Relaxed structures from a DFT study of interstitial H near the interface of SiO2 on Si(001) under 1.5% biaxial tension

They can include metastable forms and reference structures, such as a clean host or a free molecule. Learned potentials proposed many of the starting structures, and made any amorphous part.

A periodic cell (H7O69Si133, net moment 1 μB), relaxed in r2SCAN:
209
Lattice="11.0519 0 0 0 11.0519 0 0.5807 0.1501 29.684" pbc="T T T"
O 2.86 8.321 0.163
O 8.455 2.746 0.261
Si 4.467 4.186 0.648
Si 1.701 7.219 0.611
Si 3.986 9.453 0.631
Si 1.32 1.286 0.709
Si 9.301 9.253 0.721
Si 7.362 1.607 0.769
Si 9.575 3.82 0.848
Si 7.591 7.509 0.757
Si 2.879 5.512 1.85
Si 8.457 5.608 1.948
Si 5.677 8.339 1.918
Si 2.872 0.025 1.968
Si 5.769 2.825 2.044
Si 0.099 8.335 1.95
Si 8.431 11.017 2.066
Si 0.06 2.648 2.156
Si 4.305 6.88 3.245
Si 4.3 1.409 3.295
Si 1.518 4.15 3.291
Si 9.869 6.895 3.347
Si 1.476 9.707 3.329
Si 7.095 4.24 3.372
Si 6.96 9.716 3.374
Si 9.785 1.286 3.489
Si 2.909 2.783 4.645
Si 2.9 8.281 4.603
Si 5.628 0.047 4.714
Si 8.431 2.791 4.713
Si 0.173 5.519 4.695
Si 5.66 5.561 4.69
Si 8.415 8.293 4.652
Si 0.146 11.007 4.782
Si 1.533 1.396 6.026
Si 7.029 1.425 6.042
Si 4.285 4.162 6.012
Si 1.552 6.91 6.02
Si 7.045 6.941 6.041
Si 4.246 9.672 6
Si 9.843 4.143 6.051
Si 9.774 9.64 6.072
Si 0.158 2.754 7.388
Si 5.652 2.792 7.374
Si 2.925 5.537 7.373
Si 8.422 5.512 7.373
Si 0.159 8.283 7.383
Si 5.642 8.326 7.362
Si 2.893 11.06 7.361
Si 8.408 11.079 7.377
Si 4.269 1.404 8.691
Si 9.805 1.387 8.737
Si 1.581 4.105 8.702
Si 7.043 4.152 8.73
Si 4.293 6.931 8.73
Si 9.793 6.918 8.709
Si 1.514 9.686 8.72
Si 6.971 9.752 8.71
Si 5.611 0.072 10.05
Si 11.244 5.462 10.038
Si 8.358 8.343 9.984
Si 2.939 2.757 10.064
Si 8.419 2.773 10.082
Si 5.683 5.546 10.068
Si 2.897 8.316 10.066
Si 11.187 11.049 10.071
H 9.922 6.804 10.335
Si 1.553 1.375 11.395
Si 6.982 1.426 11.42
Si 9.831 4.148 11.416
Si 4.32 4.151 11.412
Si 1.537 6.876 11.383
Si 7.07 6.935 11.398
Si 9.766 9.643 11.356
Si 4.255 9.744 11.404
Si 11.236 2.751 12.71
Si 2.959 5.534 12.739
Si 11.128 8.208 12.677
Si 5.664 8.354 12.669
Si 8.343 11.013 12.655
Si 5.657 2.823 12.848
Si 8.46 5.552 12.771
Si 2.894 11.091 12.822
Si 9.75 1.337 13.896
Si 4.34 7.002 14.04
Si 1.448 9.575 13.979
Si 1.589 4.126 14.062
Si 6.995 9.678 14.086
Si 4.275 1.444 14.235
Si 7.085 4.231 14.187
Si 9.82 6.898 14.177
Si 11.04 10.92 15.21
Si 8.525 2.719 15.352
Si 11.277 5.464 15.427
Si 2.856 8.29 15.361
Si 5.835 5.846 15.477
Si 8.388 8.329 15.458
Si 5.679 11.074 15.505
Si 3.092 3.039 15.588
O 1.06 0.898 15.912
Si 10.28 3.687 16.604
Si 7.397 1.174 16.733
Si 4.268 4.716 16.693
Si 1.815 6.651 16.725
Si 4.093 9.758 16.696
Si 9.528 9.916 16.714
Si 0.839 2.034 17.046
Si 7.019 7.242 17.045
O 2.353 2.64 17.053
O 8.477 11.083 17.243
O 3.051 5.694 17.254
H 3.194 10.684 17.445
O 5.092 4.067 17.946
O 6.871 2.062 18.005
H 9.874 4.064 17.975
O 1.046 7.299 18.013
O 10.133 9.124 18.023
Si 5.495 8.662 18.172
O 11.401 1.232 18.365
Si 6.414 3.474 18.66
O 7.648 4.544 18.665
O 9.667 6.562 18.736
Si 10.742 7.794 18.741
Si 8.092 6.111 18.907
O 6.107 9.954 19.011
O 4.912 7.635 19.326
Si 11.139 1.224 19.955
O 5.96 3.163 20.166
O 11.164 8.254 20.237
O 9.542 1.166 20.298
O 0.761 2.576 20.507
O 7.827 6.374 20.504
Si 5.807 10.535 20.502
O 0.729 10.898 20.548
O 4.849 0.783 20.555
O 3.369 2.916 20.786
Si 4.697 7.788 20.931
Si 4.854 2.342 21.007
O 1.754 4.986 21.111
O 7.226 10.995 21.106
O 3.168 7.35 21.248
Si 11.112 9.563 21.193
Si 1.906 3.361 21.333
O 5.057 9.333 21.316
Si 8.769 0.247 21.405
O 9.549 9.882 21.494
O 5.655 6.814 21.79
Si 2.444 6.13 22.036
Si 7.136 6.19 21.966
O 7.077 4.631 22.436
O 5.348 2.543 22.539
O 0.826 9.239 22.573
O 8.857 1.023 22.809
O 3.589 5.322 22.849
O 1.652 2.915 22.861
O 1.403 6.74 23.109
O 7.889 7.035 23.129
Si 6.316 3.539 23.378
H 2.092 3.378 23.582
Si 0.721 8.084 23.698
O 10.237 7.761 24.009
O 7.324 2.599 24.231
Si 8.229 1.25 24.27
O 5.412 4.382 24.427
Si 4.024 5.197 24.389
Si 8.77 7.311 24.46
O 7.361 10.971 24.678
O 2.809 4.334 25.049
O 4.195 6.664 25.034
O 1.431 8.579 25.052
O 9.486 1.505 25.262
O 8.877 5.915 25.295
O 8.16 8.52 25.377
O 5.63 8.911 25.446
H 2.888 10.616 25.457
Si 7.056 9.689 25.645
O 0.823 2.756 25.875
Si 4.71 7.746 26.13
Si 2.244 9.481 26.127
Si 2.104 3.639 26.329
Si 10.383 2.281 26.358
O 9.585 3.663 26.72
Si 9.155 5.238 26.743
O 3.407 8.499 26.751
O 3.228 2.7 27.014
O 5.452 4.18 27.133
O 7.04 10.338 27.142
O 5.569 6.878 27.218
O 1.217 10.078 27.243
O 1.678 4.835 27.318
O 10.371 6.084 27.44
O 10.628 1.18 27.54
O 5.455 1.463 27.46
O 7.772 5.373 27.572
Si 4.678 2.864 27.71
Si 6.178 5.483 27.801
Si 6.255 0.242 28.191
Si 11.284 10.906 28.237
Si 0.625 5.588 28.279
O 10.156 9.89 28.833
O 1.439 6.795 28.989
H 7.88 7.415 29.008
O 5.204 10.353 28.997
O 7.333 0.956 29.162
O 4.495 3.181 29.292
O 11.124 4.498 29.329
H 2.443 2.354 29.388
O 5.891 5.415 29.403
O 1.035 0.315 29.561

A periodic cell (H7O69Si133, net moment 1 μB), relaxed in r2SCAN:
209
Lattice="11.0519 0 0 0 11.0519 0 0.5807 0.1501 29.684" pbc="T T T"
O 2.861 8.322 0.167
O 8.455 2.748 0.264
Si 1.702 7.22 0.616
Si 3.986 9.454 0.637
Si 1.321 1.286 0.715
Si 4.468 4.186 0.653
Si 9.303 9.253 0.726
Si 7.362 1.608 0.773
Si 7.593 7.507 0.763
Si 9.574 3.821 0.854
Si 2.881 5.513 1.853
Si 5.678 8.338 1.92
Si 2.871 0.026 1.975
Si 8.456 5.607 1.956
Si 0.102 8.337 1.957
Si 5.769 2.826 2.051
Si 8.431 11.017 2.067
Si 0.059 2.646 2.16
Si 4.307 6.881 3.249
Si 4.3 1.41 3.302
Si 1.519 4.148 3.291
Si 1.476 9.71 3.34
Si 7.093 4.24 3.383
Si 9.869 6.896 3.35
Si 6.96 9.717 3.375
Si 9.783 1.285 3.492
Si 2.906 8.283 4.608
Si 5.63 0.045 4.718
Si 2.908 2.784 4.651
Si 8.428 2.784 4.719
Si 0.175 5.517 4.692
Si 5.658 5.567 4.7
Si 8.414 8.296 4.653
Si 0.139 11.01 4.792
Si 1.53 1.399 6.033
Si 9.841 4.14 6.044
Si 4.282 4.163 6.019
Si 1.555 6.911 6.013
Si 7.054 6.944 6.048
Si 4.253 9.674 6.01
Si 7.027 1.418 6.053
Si 9.772 9.633 6.08
Si 0.156 2.762 7.393
Si 5.652 2.794 7.377
Si 2.915 5.538 7.379
Si 8.442 5.522 7.364
Si 0.149 8.259 7.372
Si 5.651 8.33 7.38
Si 2.891 11.059 7.363
Si 8.402 11.07 7.395
H 8.531 8.189 8.389
Si 4.25 1.421 8.691
Si 9.802 1.393 8.738
Si 1.553 4.13 8.722
Si 7.056 4.154 8.717
Si 9.874 6.837 8.725
Si 4.286 6.932 8.731
Si 1.511 9.671 8.705
Si 6.953 9.769 8.756
Si 8.389 8.309 10
Si 5.578 0.103 10.069
Si 2.923 2.772 10.064
Si 8.419 2.78 10.085
Si 5.676 5.531 10.053
Si 11.245 5.463 10.074
Si 2.889 8.315 10.068
Si 11.202 11.055 10.055
Si 9.797 9.648 11.342
Si 1.552 1.378 11.399
Si 6.979 1.438 11.424
Si 9.831 4.143 11.431
Si 4.315 4.151 11.416
Si 1.542 6.876 11.397
Si 7.061 6.904 11.388
Si 4.242 9.747 11.408
Si 8.34 11.008 12.64
Si 11.232 2.744 12.722
Si 11.136 8.208 12.683
Si 5.665 8.355 12.657
Si 2.962 5.536 12.75
Si 8.458 5.542 12.777
Si 2.889 11.092 12.83
Si 5.655 2.826 12.856
Si 9.75 1.321 13.896
Si 4.35 7 14.042
Si 1.448 9.576 13.99
Si 1.591 4.123 14.068
Si 6.998 9.673 14.078
Si 4.274 1.444 14.24
Si 7.081 4.229 14.196
Si 9.818 6.899 14.177
Si 11.039 10.914 15.222
Si 8.525 2.711 15.351
Si 11.276 5.464 15.427
Si 2.861 8.288 15.361
Si 5.838 5.848 15.487
Si 8.387 8.329 15.46
Si 5.682 11.069 15.501
Si 3.092 3.038 15.596
O 1.056 0.901 15.915
Si 10.278 3.686 16.603
Si 7.395 1.172 16.735
Si 4.267 4.717 16.7
Si 1.815 6.651 16.726
Si 4.096 9.757 16.697
Si 9.525 9.915 16.722
Si 0.838 2.036 17.051
O 2.353 2.639 17.06
Si 7.023 7.242 17.053
O 8.474 11.081 17.25
O 3.047 5.693 17.258
H 3.197 10.688 17.439
O 6.865 2.063 18.002
O 5.091 4.071 17.953
H 9.865 4.061 17.971
O 1.045 7.304 18.011
O 10.124 9.12 18.032
Si 5.497 8.663 18.176
O 11.398 1.234 18.368
Si 6.413 3.473 18.664
O 7.647 4.542 18.671
O 9.672 6.555 18.742
Si 10.742 7.791 18.746
Si 8.095 6.109 18.913
O 6.106 9.956 19.016
O 4.912 7.635 19.328
Si 11.138 1.223 19.959
O 5.96 3.159 20.169
O 11.166 8.251 20.241
O 9.541 1.164 20.303
O 0.761 2.574 20.513
O 7.829 6.374 20.509
Si 5.807 10.533 20.508
O 0.728 10.896 20.549
O 4.848 0.781 20.562
O 3.369 2.914 20.789
Si 4.697 7.786 20.934
Si 4.853 2.341 21.012
O 1.754 4.984 21.115
O 7.225 10.993 21.113
Si 11.112 9.561 21.196
Si 1.906 3.36 21.338
O 3.168 7.347 21.25
O 5.058 9.33 21.32
Si 8.77 0.245 21.41
O 9.548 9.879 21.495
O 5.656 6.811 21.792
Si 2.444 6.128 22.04
Si 7.137 6.189 21.97
O 7.078 4.63 22.439
O 5.347 2.543 22.543
O 0.826 9.239 22.576
O 8.86 1.019 22.815
O 1.653 2.913 22.866
O 3.589 5.321 22.854
O 1.403 6.74 23.112
O 7.888 7.035 23.134
Si 6.316 3.538 23.382
H 2.093 3.376 23.587
Si 0.721 8.084 23.702
O 10.236 7.761 24.012
O 7.325 2.598 24.233
Si 8.23 1.249 24.275
O 5.414 4.383 24.431
Si 4.025 5.196 24.393
Si 8.77 7.311 24.465
O 7.362 10.971 24.684
O 4.196 6.664 25.038
O 2.811 4.334 25.054
O 1.432 8.579 25.055
O 9.486 1.506 25.267
O 8.878 5.915 25.299
O 8.16 8.52 25.382
O 5.631 8.91 25.45
H 2.89 10.615 25.459
Si 7.056 9.689 25.651
O 0.823 2.757 25.88
Si 4.71 7.746 26.134
Si 2.245 9.481 26.13
Si 2.104 3.64 26.335
Si 10.383 2.281 26.363
O 9.586 3.663 26.724
Si 9.155 5.238 26.747
O 3.407 8.499 26.755
O 3.226 2.701 27.021
O 5.451 4.18 27.137
O 7.039 10.337 27.147
O 5.569 6.878 27.222
O 1.217 10.078 27.244
O 1.676 4.837 27.321
O 10.371 6.085 27.446
O 10.629 1.18 27.544
O 5.454 1.463 27.462
O 7.772 5.373 27.575
Si 4.678 2.864 27.715
Si 6.178 5.483 27.805
Si 6.254 0.244 28.196
Si 11.286 10.906 28.241
Si 0.624 5.59 28.285
O 10.159 9.889 28.838
O 1.439 6.798 28.994
H 7.884 7.412 29.013
O 5.203 10.357 29.004
O 7.332 0.961 29.164
O 4.498 3.18 29.297
O 11.124 4.5 29.335
H 2.445 2.358 29.396
O 5.892 5.415 29.407
O 1.04 0.315 29.562

A periodic cell (H7O69Si133, net moment 1 μB), relaxed in r2SCAN:
209
Lattice="11.0519 0 0 0 11.0519 0 0.5807 0.1501 29.684" pbc="T T T"
O 2.854 8.314 0.164
O 8.444 2.743 0.262
Si 4.458 4.177 0.648
Si 1.693 7.212 0.611
Si 3.98 9.446 0.631
Si 1.314 1.279 0.708
Si 9.295 9.244 0.721
Si 7.354 1.6 0.768
Si 9.565 3.816 0.849
Si 7.585 7.5 0.758
Si 2.87 5.503 1.847
Si 5.671 8.331 1.917
Si 2.866 0.019 1.967
Si 5.758 2.814 2.045
Si 8.448 5.601 1.954
Si 0.094 8.329 1.952
Si 8.425 11.01 2.062
Si 0.053 2.642 2.152
Si 4.297 6.872 3.239
Si 4.289 1.401 3.303
Si 1.51 4.14 3.29
Si 9.862 6.891 3.349
Si 1.472 9.704 3.329
Si 7.083 4.228 3.372
Si 6.954 9.711 3.372
Si 9.779 1.278 3.482
Si 2.898 8.275 4.598
Si 5.622 0.038 4.718
Si 2.894 2.773 4.655
Si 8.422 2.775 4.708
Si 0.167 5.509 4.692
Si 5.644 5.551 4.684
Si 8.41 8.295 4.652
Si 0.141 11.008 4.778
Si 1.516 1.387 6.045
Si 7.023 1.413 6.049
Si 9.826 4.132 6.039
Si 4.272 4.154 6.016
Si 1.55 6.905 6.008
Si 7.037 6.926 6.022
Si 4.247 9.658 6.005
Si 9.782 9.644 6.069
Si 8.421 5.52 7.347
Si 5.649 2.791 7.372
Si 11.185 2.756 7.4
Si 2.91 5.534 7.375
Si 5.645 8.303 7.362
Si 11.189 8.252 7.362
Si 2.893 11.044 7.366
Si 8.406 11.07 7.389
H 0.224 10.908 8.414
Si 4.272 1.393 8.688
Si 1.524 4.145 8.716
Si 7.031 4.172 8.714
Si 4.297 6.907 8.732
Si 9.811 6.875 8.7
Si 1.534 9.626 8.706
Si 7.007 9.693 8.717
Si 9.742 1.434 8.763
Si 2.926 2.776 10.047
Si 8.399 8.261 9.998
Si 5.624 11.094 10.048
Si 8.365 2.818 10.092
Si 5.68 5.536 10.061
Si 11.187 5.504 10.051
Si 2.92 8.268 10.078
Si 11.156 11.06 10.065
Si 9.76 9.614 11.348
Si 1.56 1.38 11.375
Si 6.967 1.426 11.419
Si 4.313 4.151 11.412
Si 9.808 4.157 11.425
Si 1.525 6.866 11.391
Si 7.06 6.911 11.412
Si 4.255 9.725 11.402
Si 8.339 11.012 12.641
Si 11.216 2.741 12.697
Si 2.948 5.527 12.744
Si 11.136 8.209 12.685
Si 5.657 8.34 12.675
Si 8.442 5.538 12.793
Si 2.889 11.078 12.809
Si 5.642 2.814 12.851
Si 9.746 1.324 13.892
Si 4.332 6.991 14.046
Si 1.448 9.574 13.987
Si 1.581 4.109 14.057
Si 6.994 9.67 14.079
Si 4.262 1.435 14.233
Si 7.071 4.215 14.199
Si 9.814 6.895 14.178
Si 11.034 10.913 15.214
Si 8.519 2.706 15.352
Si 11.271 5.454 15.421
Si 2.851 8.283 15.365
Si 5.825 5.836 15.485
Si 8.382 8.324 15.46
Si 5.676 11.065 15.499
Si 3.08 3.027 15.589
O 1.048 0.897 15.914
Si 10.271 3.682 16.603
Si 7.391 1.165 16.733
Si 4.256 4.705 16.697
Si 1.806 6.641 16.725
Si 4.092 9.751 16.697
Si 9.521 9.909 16.717
Si 7.012 7.234 17.046
Si 0.829 2.031 17.051
O 2.344 2.635 17.058
O 8.469 11.074 17.247
O 3.04 5.684 17.256
H 3.195 10.682 17.441
O 5.079 4.054 17.949
O 6.861 2.054 18.002
H 9.859 4.062 17.971
O 1.035 7.287 18.012
O 10.126 9.116 18.026
Si 5.491 8.656 18.175
O 11.389 1.226 18.367
Si 6.404 3.464 18.661
O 7.635 4.537 18.664
O 9.658 6.553 18.738
Si 10.734 7.784 18.743
Si 8.082 6.103 18.909
O 6.103 9.946 19.015
O 4.906 7.627 19.326
Si 11.129 1.215 19.958
O 5.953 3.152 20.167
O 11.157 8.244 20.238
O 9.533 1.157 20.301
O 0.753 2.567 20.51
O 7.817 6.365 20.505
Si 5.8 10.526 20.506
O 0.72 10.889 20.548
O 4.841 0.773 20.557
O 3.361 2.906 20.787
Si 4.689 7.779 20.932
Si 4.845 2.333 21.008
O 1.746 4.977 21.112
O 7.217 10.987 21.113
O 3.16 7.34 21.247
Si 11.104 9.553 21.194
Si 1.899 3.352 21.335
O 5.049 9.324 21.317
Si 8.762 0.238 21.408
O 9.54 9.872 21.494
O 5.647 6.805 21.791
Si 2.437 6.121 22.037
Si 7.127 6.181 21.967
O 7.068 4.622 22.437
O 5.339 2.533 22.54
O 0.817 9.231 22.573
O 8.854 1.013 22.813
O 3.583 5.313 22.849
O 1.645 2.906 22.863
O 1.397 6.732 23.11
O 7.882 7.027 23.128
Si 6.307 3.529 23.38
H 2.084 3.369 23.584
Si 0.714 8.075 23.7
O 10.23 7.75 24.01
O 7.317 2.59 24.231
Si 8.223 1.241 24.273
O 5.403 4.371 24.429
Si 4.017 5.188 24.39
Si 8.763 7.302 24.461
O 7.355 10.962 24.679
O 2.8 4.329 25.049
O 4.19 6.656 25.034
O 1.424 8.572 25.053
O 9.479 1.497 25.265
O 8.867 5.904 25.294
O 8.153 8.511 25.377
O 5.624 8.902 25.446
H 2.884 10.606 25.456
Si 7.05 9.68 25.646
O 0.816 2.749 25.877
Si 4.704 7.737 26.13
Si 2.239 9.472 26.127
Si 2.097 3.632 26.331
Si 10.376 2.273 26.36
O 9.578 3.655 26.721
Si 9.148 5.23 26.742
O 3.401 8.49 26.751
O 3.223 2.693 27.011
O 5.448 4.171 27.133
O 7.034 10.329 27.142
O 5.563 6.869 27.218
O 1.212 10.071 27.242
O 1.672 4.826 27.322
O 10.367 6.078 27.435
O 10.623 1.173 27.542
O 5.449 1.454 27.457
O 7.767 5.366 27.573
Si 4.673 2.856 27.709
Si 6.173 5.475 27.802
Si 6.249 0.235 28.191
Si 11.279 10.898 28.238
Si 0.617 5.583 28.279
O 10.152 9.88 28.832
O 1.431 6.792 28.988
H 7.875 7.405 29.009
O 5.198 10.347 28.997
O 7.327 0.951 29.159
O 4.488 3.171 29.29
O 11.111 4.497 29.329
H 2.435 2.346 29.383
O 5.885 5.405 29.404
O 1.03 0.305 29.562

A periodic cell (H7O69Si133, net moment 1 μB), relaxed in r2SCAN:
209
Lattice="11.0519 0 0 0 11.0519 0 0.5807 0.1501 29.684" pbc="T T T"
O 2.859 8.316 0.175
O 8.448 2.747 0.272
Si 1.698 7.216 0.622
Si 3.983 9.449 0.644
Si 1.314 1.274 0.719
Si 4.462 4.181 0.652
Si 9.301 9.249 0.73
Si 7.359 1.603 0.777
Si 7.594 7.506 0.763
Si 9.57 3.816 0.864
Si 2.874 5.505 1.85
Si 5.682 8.335 1.925
Si 2.861 0.017 1.983
Si 5.761 2.819 2.047
Si 8.454 5.61 1.964
Si 0.097 8.335 1.966
Si 8.429 11.011 2.074
Si 0.051 2.63 2.166
Si 4.306 6.873 3.238
Si 4.292 1.405 3.3
Si 1.514 4.135 3.285
Si 7.085 4.236 3.373
Si 9.874 6.893 3.367
Si 1.473 9.697 3.355
Si 6.956 9.72 3.388
Si 9.77 1.278 3.506
Si 2.908 2.782 4.649
Si 2.916 8.269 4.6
Si 5.615 0.049 4.717
Si 8.417 2.792 4.711
Si 0.181 5.5 4.689
Si 5.644 5.551 4.687
Si 8.395 8.281 4.671
Si 0.155 11.03 4.807
Si 1.542 1.409 6.049
Si 6.979 1.463 6.033
Si 9.833 4.137 6.039
Si 4.277 4.157 6.022
Si 1.603 6.86 5.993
Si 7.031 6.917 6.041
Si 4.249 9.665 6.006
Si 9.8 9.618 6.071
Si 0.205 8.2 7.332
Si 8.364 0.064 7.36
Si 0.148 2.766 7.395
Si 5.635 2.808 7.38
Si 2.93 5.518 7.38
Si 8.433 5.519 7.356
Si 5.643 8.311 7.367
Si 2.895 11.048 7.368
H 9.687 9.704 7.69
Si 4.268 1.4 8.694
Si 9.795 1.387 8.73
Si 1.536 4.143 8.725
Si 7.049 4.158 8.719
Si 4.289 6.919 8.736
Si 9.83 6.884 8.692
Si 1.504 9.654 8.694
Si 7.013 9.704 8.713
Si 8.427 8.284 9.995
Si 5.629 11.1 10.047
Si 2.919 2.764 10.066
Si 8.413 2.776 10.079
Si 5.687 5.539 10.069
Si 11.196 5.508 10.051
Si 2.887 8.306 10.064
Si 11.18 11.027 10.05
Si 1.54 1.363 11.386
Si 6.986 1.419 11.42
Si 4.315 4.15 11.415
Si 9.822 4.15 11.421
Si 1.524 6.879 11.393
Si 7.076 6.923 11.402
Si 9.776 9.635 11.367
Si 4.254 9.732 11.399
Si 11.227 2.743 12.711
Si 2.953 5.534 12.746
Si 11.134 8.213 12.699
Si 5.664 8.345 12.672
Si 8.345 11.007 12.662
Si 5.653 2.816 12.85
Si 8.45 5.539 12.787
Si 2.892 11.085 12.818
Si 9.749 1.33 13.905
Si 4.339 6.996 14.047
Si 1.455 9.575 13.995
Si 1.586 4.118 14.064
Si 6.992 9.672 14.09
Si 4.27 1.438 14.237
Si 7.077 4.22 14.199
Si 9.817 6.893 14.184
Si 11.041 10.916 15.222
Si 8.522 2.712 15.362
Si 11.275 5.457 15.43
Si 2.859 8.285 15.372
Si 5.831 5.84 15.486
Si 8.384 8.324 15.465
Si 5.677 11.068 15.509
Si 3.087 3.034 15.592
O 1.056 0.898 15.922
Si 10.277 3.685 16.612
Si 7.394 1.168 16.741
Si 4.263 4.71 16.7
Si 1.812 6.645 16.731
Si 4.094 9.755 16.707
Si 9.525 9.91 16.721
Si 0.836 2.034 17.056
O 2.351 2.639 17.061
Si 7.016 7.236 17.053
O 3.046 5.687 17.262
O 8.473 11.076 17.251
H 3.193 10.681 17.453
O 6.866 2.055 18.013
O 5.087 4.059 17.951
H 9.871 4.064 17.982
O 1.04 7.292 18.018
O 10.129 9.118 18.03
Si 5.495 8.658 18.182
O 11.397 1.232 18.374
Si 6.409 3.467 18.667
O 7.643 4.538 18.673
O 9.663 6.555 18.745
Si 10.738 7.787 18.748
Si 8.087 6.105 18.915
O 6.108 9.948 19.022
O 4.91 7.63 19.334
Si 11.133 1.22 19.964
O 5.954 3.158 20.173
O 11.16 8.248 20.243
O 9.536 1.161 20.307
O 0.755 2.571 20.519
O 7.821 6.367 20.512
Si 5.804 10.529 20.511
O 4.845 0.777 20.561
O 0.723 10.893 20.554
O 3.363 2.908 20.794
Si 4.694 7.783 20.939
Si 4.848 2.336 21.014
O 1.75 4.98 21.116
O 7.22 10.992 21.12
Si 11.107 9.557 21.198
Si 1.901 3.356 21.342
O 3.165 7.344 21.255
O 5.052 9.328 21.324
Si 8.765 0.241 21.414
O 9.543 9.875 21.499
O 5.652 6.81 21.801
Si 2.439 6.124 22.042
Si 7.132 6.185 21.974
O 7.071 4.626 22.445
O 5.343 2.536 22.546
O 0.821 9.234 22.578
O 8.857 1.015 22.82
O 1.648 2.913 22.871
O 3.583 5.316 22.857
O 1.396 6.734 23.113
O 7.888 7.029 23.137
Si 6.31 3.532 23.386
H 2.088 3.376 23.591
Si 0.717 8.079 23.704
O 10.234 7.758 24.02
O 7.32 2.593 24.238
Si 8.226 1.245 24.279
O 5.405 4.374 24.435
Si 4.019 5.192 24.397
Si 8.767 7.306 24.469
O 7.359 10.966 24.69
O 4.192 6.66 25.04
O 2.802 4.335 25.059
O 1.434 8.573 25.054
O 9.482 1.502 25.271
O 8.876 5.909 25.304
O 8.155 8.514 25.386
O 5.626 8.906 25.451
H 2.888 10.611 25.464
Si 7.052 9.684 25.654
O 0.819 2.754 25.885
Si 4.707 7.741 26.136
Si 2.242 9.475 26.131
Si 2.1 3.636 26.34
Si 10.379 2.277 26.367
O 9.581 3.658 26.73
Si 9.153 5.233 26.752
O 3.404 8.494 26.759
O 3.226 2.694 27.018
O 5.45 4.175 27.138
O 5.566 6.873 27.223
O 1.21 10.07 27.242
O 7.033 10.329 27.152
O 1.676 4.827 27.335
O 10.625 1.175 27.547
O 5.454 1.459 27.467
O 10.37 6.077 27.45
O 7.769 5.37 27.579
Si 4.676 2.859 27.714
Si 6.176 5.479 27.807
Si 6.252 0.238 28.201
Si 11.282 10.899 28.24
Si 0.621 5.585 28.293
O 10.155 9.884 28.841
O 1.432 6.797 29
H 7.884 7.409 29.015
O 5.199 10.356 29.013
O 7.334 0.951 29.168
O 4.49 3.176 29.295
O 11.12 4.498 29.346
H 2.442 2.351 29.407
O 5.888 5.41 29.408
O 1.04 0.304 29.561
